Relaxed structures: Fm-3m BaO(100) on F-43m CdTe(110)

6 cells of BaO(100) on 3 of CdTe(110), with [011] along [1-1-2]; the film is strained by +2.5% and −3.4% in the plane and +0.4% along its normal. The learned potential PET-MAD placed the film on the substrate, for up to three pairs of terminations. DFT then relaxed up to 6 Å on each side of the interface, with the rest of the substrate held and the rest of the film rigid, and the same atoms of each slab alone.

The strained slab of Fm-3m BaO(100) alone (42 Ba and 42 O atoms), relaxed in r2SCAN+rVV10:
84
Lattice="4.6152 6.5269 0 -9.2304 6.5269 0 0 0 30.24" pbc="T T F"
Ba 0.81 3.987 6.838
Ba -2.27 6.158 6.838
Ba 3.117 7.251 6.838
Ba -5.34 8.343 6.838
Ba 0.037 9.421 6.838
Ba -3.032 11.607 6.838
O -1.88 3.435 6.979
O -4.958 5.611 6.979
O 0.427 6.699 6.979
O -8.034 7.786 6.979
O -2.649 8.873 6.979
O -5.727 11.049 6.979
O 0.809 3.986 9.488
O -2.268 6.161 9.488
O 3.117 7.25 9.488
O -5.344 8.338 9.488
O 0.039 9.424 9.488
O -3.036 11.602 9.488
Ba -1.883 3.441 9.572
Ba -4.958 5.618 9.572
Ba 0.425 6.704 9.572
Ba -8.034 7.796 9.572
Ba -2.651 8.882 9.572
Ba -5.726 11.059 9.572
O -1.879 3.442 12.356
Ba 0.813 3.986 12.356
O -4.956 5.618 12.356
Ba -2.264 6.162 12.356
O 0.428 6.705 12.356
Ba 3.12 7.249 12.356
O -8.033 7.793 12.356
Ba -5.341 8.337 12.356
O -2.649 8.881 12.356
Ba 0.044 9.425 12.356
O -5.725 11.057 12.356
Ba -3.033 11.601 12.356
Ba -1.879 3.442 15.127
O 0.813 3.986 15.127
Ba -4.956 5.618 15.127
O -2.264 6.162 15.127
Ba 0.428 6.705 15.127
O 3.12 7.249 15.127
Ba -8.033 7.793 15.127
O -5.341 8.337 15.127
Ba -2.649 8.881 15.127
O 0.044 9.425 15.127
Ba -5.725 11.057 15.127
O -3.033 11.601 15.127
O -1.879 3.442 17.897
Ba 0.813 3.986 17.897
O -4.956 5.618 17.897
Ba -2.264 6.162 17.897
O 0.428 6.705 17.897
Ba 3.12 7.249 17.897
O -8.033 7.793 17.897
Ba -5.341 8.337 17.897
O -2.649 8.881 17.897
Ba 0.044 9.425 17.897
O -5.725 11.057 17.897
Ba -3.033 11.601 17.897
Ba -1.878 3.445 20.683
O 0.802 3.984 20.746
Ba -4.955 5.62 20.683
O -2.275 6.16 20.746
Ba 0.43 6.708 20.683
O 3.109 7.248 20.746
Ba -8.031 7.796 20.683
O -5.352 8.336 20.746
Ba -2.647 8.884 20.683
O 0.032 9.423 20.746
Ba -5.724 11.06 20.683
O -3.044 11.599 20.746
O -1.881 3.43 23.276
O -4.958 5.606 23.276
O 0.426 6.693 23.276
O -8.035 7.781 23.276
O -2.65 8.869 23.276
O -5.727 11.045 23.276
Ba 0.811 3.984 23.42
Ba -2.266 6.16 23.42
Ba 3.119 7.248 23.42
Ba -5.342 8.336 23.42
Ba 0.042 9.424 23.42
Ba -3.035 11.599 23.42
